Relaxed structures from a DFT study of Si2H6 adsorbed on bare Ir(111)

They can include metastable forms and reference structures, such as a clean host or a free molecule. Learned potentials proposed many of the starting structures, and made any amorphous part.

A slab (H6Ir64Si2), relaxed in r2SCAN+rVV10 with the first 32 atoms held:
72
Lattice="10.8437 0 0 -5.4218 9.3909 0 0 0 28" pbc="T T F"
Ir 0 1.565 5
Ir 2.711 1.565 5
Ir 5.422 1.565 5
Ir 8.133 1.565 5
Ir -1.355 3.913 5
Ir 1.355 3.913 5
Ir 4.066 3.913 5
Ir 6.777 3.913 5
Ir -2.711 6.261 5
Ir 0 6.261 5
Ir 2.711 6.261 5
Ir 5.422 6.261 5
Ir -4.066 8.608 5
Ir -1.355 8.608 5
Ir 1.355 8.608 5
Ir 4.066 8.608 5
Ir 1.355 0.783 7.213
Ir 4.066 0.783 7.213
Ir 6.777 0.783 7.213
Ir 9.488 0.783 7.213
Ir 0 3.13 7.213
Ir 2.711 3.13 7.213
Ir 5.422 3.13 7.213
Ir 8.133 3.13 7.213
Ir -1.355 5.478 7.213
Ir 1.355 5.478 7.213
Ir 4.066 5.478 7.213
Ir 6.777 5.478 7.213
Ir -2.711 7.826 7.213
Ir 0 7.826 7.213
Ir 2.711 7.826 7.213
Ir 5.422 7.826 7.213
Ir 1.371 2.349 9.385
Ir 4.077 2.335 9.4
Ir 6.771 2.328 9.395
Ir 9.479 2.341 9.383
Ir -2.704 4.695 9.378
Ir 0.014 4.713 9.397
Ir 2.713 4.706 9.4
Ir 5.426 4.689 9.371
Ir -4.056 7.037 9.385
Ir 1.352 7.047 9.413
Ir 4.055 7.035 9.389
Ir -1.329 7.052 9.418
Ir -2.684 9.382 9.392
Ir 0.003 9.377 9.418
Ir 2.687 9.368 9.405
Ir 5.418 9.375 9.384
Ir -1.368 3.873 11.55
Ir 4.071 3.911 11.546
Ir 6.799 3.932 11.546
Ir -2.751 6.234 11.547
Ir 5.459 6.256 11.548
Ir -0.005 1.563 11.555
Ir 2.659 1.581 11.553
Ir 8.174 1.573 11.554
Ir 1.348 3.867 11.553
Ir -4.114 8.615 11.555
Ir 4.096 8.626 11.554
Ir 5.427 1.67 11.717
Ir 2.818 6.203 11.729
Ir -1.481 8.584 11.743
Ir 1.418 8.634 11.71
Ir -0.083 6.166 11.751
H 5.421 2.28 13.196
H -0.556 5.885 13.249
H 3.341 5.923 13.215
H -1.972 8.343 13.243
Si 5.388 0.061 13.331
Si 1.399 6.973 13.339
H 5.32 0.102 14.809
H 1.402 6.894 14.816

A slab (H6Ir64Si2), relaxed in r2SCAN+rVV10 with the first 32 atoms held:
72
Lattice="10.8437 0 0 -5.4218 9.3909 0 0 0 28" pbc="T T F"
Ir 0 1.56 5
Ir 2.71 1.56 5
Ir 5.42 1.56 5
Ir 8.13 1.56 5
Ir -1.36 3.91 5
Ir 1.36 3.91 5
Ir 4.07 3.91 5
Ir 6.78 3.91 5
Ir -2.71 6.26 5
Ir 0 6.26 5
Ir 2.71 6.26 5
Ir 5.42 6.26 5
Ir -4.07 8.61 5
Ir -1.36 8.61 5
Ir 1.36 8.61 5
Ir 4.07 8.61 5
Ir 1.36 0.78 7.21
Ir 4.07 0.78 7.21
Ir 6.78 0.78 7.21
Ir 9.49 0.78 7.21
Ir 0 3.13 7.21
Ir 2.71 3.13 7.21
Ir 5.42 3.13 7.21
Ir 8.13 3.13 7.21
Ir -1.36 5.48 7.21
Ir 1.36 5.48 7.21
Ir 4.07 5.48 7.21
Ir 6.78 5.48 7.21
Ir -2.71 7.83 7.21
Ir 0 7.83 7.21
Ir 2.71 7.83 7.21
Ir 5.42 7.83 7.21
Ir 0.017 0.003 9.416
Ir -1.342 2.341 9.38
Ir 1.362 2.324 9.409
Ir 4.072 2.343 9.378
Ir 6.781 2.339 9.387
Ir -2.702 4.688 9.365
Ir 0.01 4.694 9.382
Ir 2.712 4.685 9.379
Ir 5.426 4.699 9.377
Ir 1.35 7.043 9.377
Ir 4.086 7.049 9.386
Ir -4.051 7.051 9.407
Ir -1.365 7.057 9.397
Ir -0.001 9.388 9.379
Ir 2.723 9.384 9.382
Ir 2.718 0.001 9.45
Ir 5.446 1.583 11.539
Ir 8.103 1.576 11.546
Ir -1.375 3.931 11.539
Ir 6.784 3.916 11.541
Ir 1.33 3.964 11.545
Ir 4.084 3.939 11.578
Ir -2.713 6.192 11.617
Ir 0.025 6.228 11.556
Ir 5.385 6.212 11.576
Ir 2.7 6.256 11.553
Ir 1.38 8.608 11.585
Ir 3.995 8.604 11.572
Ir 2.746 1.624 11.701
Ir -1.289 8.606 11.729
Ir -0.093 1.621 11.766
Ir -4.071 8.595 11.837
H 5.358 7.782 12.636
H 3.522 2.676 12.809
H 0.003 8.79 12.83
H -0.625 1.86 13.252
Si 1.381 0.926 13.398
Si -2.569 7.628 13.383
H 1.359 1.01 14.877
H -2.529 7.598 14.867

A slab (H6Ir64Si2), relaxed in rev-vdW-DF2 with the first 32 atoms held:
72
Lattice="10.9141 0 0 -5.4571 9.4519 0 0 0 28.182" pbc="T T F"
Ir 0 1.575 5.033
Ir 2.729 1.575 5.033
Ir 5.457 1.575 5.033
Ir 8.186 1.575 5.033
Ir -1.364 3.938 5.033
Ir 1.364 3.938 5.033
Ir 4.092 3.938 5.033
Ir 6.821 3.938 5.033
Ir -2.729 6.302 5.033
Ir 0 6.302 5.033
Ir 2.729 6.302 5.033
Ir 5.457 6.302 5.033
Ir -4.092 8.664 5.033
Ir -1.364 8.664 5.033
Ir 1.364 8.664 5.033
Ir 4.092 8.664 5.033
Ir 1.364 0.788 7.26
Ir 4.092 0.788 7.26
Ir 6.821 0.788 7.26
Ir 9.55 0.788 7.26
Ir 0 3.15 7.26
Ir 2.729 3.15 7.26
Ir 5.457 3.15 7.26
Ir 8.186 3.15 7.26
Ir -1.364 5.514 7.26
Ir 1.364 5.514 7.26
Ir 4.092 5.514 7.26
Ir 6.821 5.514 7.26
Ir -2.729 7.877 7.26
Ir 0 7.877 7.26
Ir 2.729 7.877 7.26
Ir 5.457 7.877 7.26
Ir -1.364 2.363 9.446
Ir 1.384 2.359 9.443
Ir 2.737 4.729 9.445
Ir 5.472 4.72 9.444
Ir -4.075 7.086 9.448
Ir 4.096 7.083 9.443
Ir -5.443 9.44 9.445
Ir 4.112 2.347 9.455
Ir 6.82 2.352 9.464
Ir -2.716 4.729 9.453
Ir 0.004 4.744 9.457
Ir -1.355 7.089 9.474
Ir 1.348 7.1 9.483
Ir -2.693 9.434 9.465
Ir 0.004 9.441 9.479
Ir 2.714 9.443 9.459
Ir 0.008 1.575 11.629
Ir 2.694 1.59 11.631
Ir 8.236 1.591 11.63
Ir -1.34 3.892 11.628
Ir 1.386 3.899 11.631
Ir 6.849 3.929 11.642
Ir 4.073 3.963 11.626
Ir 2.783 6.274 11.629
Ir 5.429 6.315 11.649
Ir -4.117 8.7 11.63
Ir 4.147 8.673 11.631
Ir -2.769 6.272 11.718
Ir 5.461 1.69 11.791
Ir 0.092 6.212 11.822
Ir 1.5 8.634 11.817
Ir -1.415 8.696 11.782
H 6.852 5.538 12.737
H 5.447 2.349 13.262
H 0.554 5.942 13.341
H 1.993 8.36 13.325
Si 5.499 0.065 13.414
Si -1.444 7.002 13.422
H 5.577 0.115 14.9
H -1.402 6.953 14.914

A slab (H6Ir64Si2), relaxed in vdW-DF2 with the first 32 atoms held:
72
Lattice="11.2731 0 0 -5.6365 9.7628 0 0 0 29.1088" pbc="T T F"
Ir 0 1.627 5.198
Ir 2.818 1.627 5.198
Ir 5.637 1.627 5.198
Ir 8.455 1.627 5.198
Ir -1.409 4.068 5.198
Ir 1.409 4.068 5.198
Ir 4.227 4.068 5.198
Ir 7.045 4.068 5.198
Ir -2.818 6.509 5.198
Ir 0 6.509 5.198
Ir 2.818 6.509 5.198
Ir 5.637 6.509 5.198
Ir -4.227 8.949 5.198
Ir -1.409 8.949 5.198
Ir 1.409 8.949 5.198
Ir 4.227 8.949 5.198
Ir 1.409 0.814 7.499
Ir 4.227 0.814 7.499
Ir 7.045 0.814 7.499
Ir 9.864 0.814 7.499
Ir 0 3.254 7.499
Ir 2.818 3.254 7.499
Ir 5.637 3.254 7.499
Ir 8.455 3.254 7.499
Ir -1.409 5.695 7.499
Ir 1.409 5.695 7.499
Ir 4.227 5.695 7.499
Ir 7.045 5.695 7.499
Ir -2.818 8.136 7.499
Ir 0 8.136 7.499
Ir 2.818 8.136 7.499
Ir 5.637 8.136 7.499
Ir 1.433 2.439 9.744
Ir 9.861 2.443 9.747
Ir 2.824 4.888 9.748
Ir 5.653 4.876 9.741
Ir 4.228 7.318 9.746
Ir -5.622 9.748 9.744
Ir 4.252 2.417 9.765
Ir 7.039 2.421 9.769
Ir -2.803 4.894 9.755
Ir 0.002 4.911 9.767
Ir -4.207 7.32 9.756
Ir -1.398 7.326 9.791
Ir 1.385 7.338 9.802
Ir -2.768 9.736 9.776
Ir 0.004 9.747 9.793
Ir 2.792 9.749 9.769
Ir 0.006 1.632 12.002
Ir 2.779 1.641 12.008
Ir 8.509 1.642 12.004
Ir -1.396 4.018 12.002
Ir 1.433 4.015 12.005
Ir 7.086 4.045 11.983
Ir 4.21 4.1 11.998
Ir 2.884 6.478 12
Ir -4.254 9.012 11.999
Ir 4.292 8.965 12.006
Ir 5.599 6.507 12.051
Ir 5.634 1.773 12.248
Ir -2.896 6.448 12.163
Ir -1.464 8.981 12.215
Ir 0.109 6.39 12.272
Ir 1.578 8.911 12.274
H 7.043 6.399 13.276
H 5.617 2.407 13.733
Si 5.68 0.064 13.831
H 0.595 6.109 13.784
Si -1.494 7.215 13.829
H 2.084 8.641 13.781
H 5.734 0.089 15.31
H -1.469 7.187 15.312

A slab (H6Ir64Si2), relaxed in RPBE with the first 32 atoms held:
72
Lattice="10.9911 0 0 -5.4956 9.5186 0 0 0 28.3808" pbc="T T F"
Ir 0 1.586 5.068
Ir 2.748 1.586 5.068
Ir 5.496 1.586 5.068
Ir 8.244 1.586 5.068
Ir -1.373 3.966 5.068
Ir 1.373 3.966 5.068
Ir 4.121 3.966 5.068
Ir 6.869 3.966 5.068
Ir -2.748 6.346 5.068
Ir 0 6.346 5.068
Ir 2.748 6.346 5.068
Ir 5.496 6.346 5.068
Ir -4.121 8.725 5.068
Ir -1.373 8.725 5.068
Ir 1.373 8.725 5.068
Ir 4.121 8.725 5.068
Ir 1.373 0.794 7.311
Ir 4.121 0.794 7.311
Ir 6.869 0.794 7.311
Ir 9.617 0.794 7.311
Ir 0 3.173 7.311
Ir 2.748 3.173 7.311
Ir 5.496 3.173 7.311
Ir 8.244 3.173 7.311
Ir -1.373 5.553 7.311
Ir 1.373 5.553 7.311
Ir 4.121 5.553 7.311
Ir 6.869 5.553 7.311
Ir -2.748 7.932 7.311
Ir 0 7.932 7.311
Ir 2.748 7.932 7.311
Ir 5.496 7.932 7.311
Ir -1.375 2.38 9.51
Ir 1.395 2.376 9.506
Ir 4.142 2.363 9.519
Ir 6.867 2.368 9.528
Ir -2.736 4.763 9.515
Ir 0.004 4.779 9.521
Ir 2.756 4.763 9.509
Ir 5.511 4.753 9.506
Ir -4.103 7.136 9.511
Ir -1.366 7.14 9.537
Ir 4.124 7.133 9.507
Ir 1.357 7.15 9.549
Ir -5.481 9.505 9.508
Ir -2.711 9.5 9.529
Ir 0.003 9.507 9.541
Ir 2.731 9.509 9.523
Ir 0.008 1.587 11.705
Ir 2.711 1.602 11.708
Ir 8.295 1.603 11.706
Ir -1.349 3.917 11.704
Ir 1.396 3.926 11.708
Ir 4.103 3.991 11.703
Ir 6.895 3.957 11.719
Ir 2.803 6.318 11.707
Ir 5.467 6.358 11.728
Ir 4.176 8.733 11.708
Ir -4.149 8.763 11.707
Ir -2.79 6.315 11.809
Ir 5.499 1.704 11.888
Ir 0.093 6.253 11.915
Ir 1.514 8.695 11.911
Ir -1.428 8.758 11.872
H 6.902 5.581 12.807
H 5.491 2.299 13.382
H 1.97 8.457 13.435
Si 5.534 0.056 13.508
H 0.503 6 13.45
Si -1.452 7.054 13.514
H 5.612 0.112 14.997
H -1.419 6.998 15.009
